Relaxed structures from a DFT study of one Zn atom on free-standing pristine monolayer 1T-SnS2

They can include metastable forms and reference structures, such as a clean host or a free molecule. Learned potentials proposed many of the starting structures, and made any amorphous part.

A slab (S32Sn16Zn), relaxed in r2SCAN+rVV10:
49
Lattice="14.6204 0 0 -7.3102 12.6617 0 0 0 17" pbc="T T F"
S 1.164 2.784 6.852
S 11.624 2.785 6.853
S 6.395 11.844 6.852
S 4.572 2.635 7.102
S 8.216 2.635 7.102
S -0.916 5.798 7.12
S 2.738 5.812 7.103
S 6.394 5.804 7.073
S 10.05 5.812 7.103
S -2.723 8.981 7.115
S 0.892 8.981 7.116
S 4.56 8.967 7.103
S 8.229 8.967 7.102
S -4.577 12.138 7.119
S -0.915 12.111 7.114
S 2.745 12.138 7.12
Sn 13.704 1.584 7.545
Sn 4.576 4.754 8.548
Sn 8.212 4.755 8.547
Sn 6.395 7.903 8.548
Sn 2.751 1.583 8.565
Sn 6.394 1.582 8.572
Sn 10.038 1.584 8.566
Sn 0.917 4.76 8.565
Sn 11.871 4.759 8.566
Sn -4.569 7.916 8.574
Sn -0.916 7.925 8.593
Sn 2.738 7.916 8.575
Sn -6.392 11.07 8.565
Sn -2.734 11.075 8.591
Sn 0.903 11.075 8.592
Sn 4.561 11.07 8.565
S 4.568 0.533 10.036
S 8.221 0.533 10.037
S 2.723 3.685 10.005
S 6.394 3.718 10.026
S 10.065 3.685 10.005
S 4.589 6.847 10.027
S 8.201 6.847 10.027
S -2.747 6.858 10.037
S 0.916 6.858 10.038
S -4.574 10.022 10.037
S 2.743 10.022 10.037
S 6.394 10.043 10.005
S 1.072 0.436 10.148
S 11.719 0.437 10.147
Zn -0.914 1.583 10.096
S -0.916 3.877 10.147
S -0.916 10.025 10.065

A slab (S32Sn16Zn), relaxed in r2SCAN+rVV10:
49
Lattice="14.6204 0 0 -7.3102 12.6617 0 0 0 17" pbc="T T F"
S 0.897 2.672 6.55
S 4.628 2.675 6.48
S 8.235 2.674 6.48
S 11.966 2.672 6.55
S 2.767 5.832 6.523
S 6.432 5.798 6.48
S 10.097 5.832 6.523
S 4.569 9.031 6.55
S 8.295 9.031 6.55
S -4.55 12.106 6.55
S -0.879 12.145 6.523
S 2.793 12.106 6.55
S -0.879 5.801 6.559
S -2.727 9.004 6.559
S 0.971 9.004 6.559
S 6.432 12.157 6.672
Sn 2.843 1.644 7.947
Sn 10.021 1.644 7.947
Sn 6.432 7.86 7.947
Sn 6.432 1.598 7.97
Sn -0.879 1.669 8.026
Sn -2.713 4.784 8.017
Sn 0.956 4.784 8.017
Sn 4.598 4.775 7.97
Sn 8.266 4.775 7.97
Sn -4.525 7.924 8.017
Sn -0.879 7.936 8.026
Sn 2.768 7.924 8.017
Sn -6.306 11.07 8.026
Sn -2.691 11.1 8.017
Sn 0.934 11.1 8.017
Sn 4.549 11.07 8.026
S 6.432 3.716 9.418
S 4.653 0.55 9.459
S 8.211 0.55 9.459
S -0.879 3.728 9.504
S 2.8 3.758 9.459
S 10.063 3.758 9.459
S 4.579 6.839 9.459
S 8.284 6.839 9.459
S -2.728 6.868 9.493
S 0.971 6.868 9.493
S -4.523 10.04 9.504
S 2.765 10.04 9.504
S -0.879 10.072 9.493
S 0.948 0.549 9.597
S 11.916 0.549 9.597
S 6.432 10.048 9.596
Zn 6.432 12.157 10.52

A slab (S32Sn16Zn), relaxed in r2SCAN+rVV10:
49
Lattice="14.6204 0 0 -7.3102 12.6617 0 0 0 17" pbc="T T F"
S 8.176 8.683 6.628
S -4.346 12.318 6.629
S -2.807 9.006 6.924
S 10.088 5.659 6.97
S -0.771 12.174 6.972
S 8.247 2.624 7.058
S 4.603 2.694 7.069
S 6.364 5.745 7.068
S -0.909 5.753 7.109
S 2.718 5.817 7.139
S 0.96 8.99 7.109
S 11.988 2.574 7.2
S 0.815 2.65 7.214
S 4.509 9.048 7.213
S 2.851 12.071 7.2
S 6.465 12.094 7.315
Sn -6.07 10.89 7.384
Sn 10.043 7.789 8.288
Sn -2.638 11.148 8.289
Sn 6.426 1.609 8.503
Sn 8.216 4.709 8.502
Sn -0.933 7.925 8.521
Sn 10.069 1.572 8.615
Sn 2.768 1.658 8.584
Sn 11.883 4.737 8.57
Sn 0.908 4.781 8.637
Sn 4.563 4.752 8.57
Sn 2.71 7.902 8.638
Sn 6.345 7.854 8.583
Sn 0.926 11.081 8.571
Sn -0.889 1.646 8.821
Sn 4.526 11.025 8.821
S -4.902 10.216 9.496
S 4.617 0.431 9.906
S -2.859 6.926 9.936
S 8.332 6.866 9.905
S -1.031 10.092 9.937
S 8.164 0.51 10.026
S 6.411 3.685 10.007
S 10.036 3.754 10.026
S -0.96 3.812 10.148
S 2.774 3.753 10.077
S 4.534 6.801 10.076
S 0.881 6.878 10.077
S 2.615 10.005 10.148
S 11.918 0.505 10.19
S 0.941 0.801 10.372
S 6.173 9.863 10.371
Zn 7.791 11.329 10.371
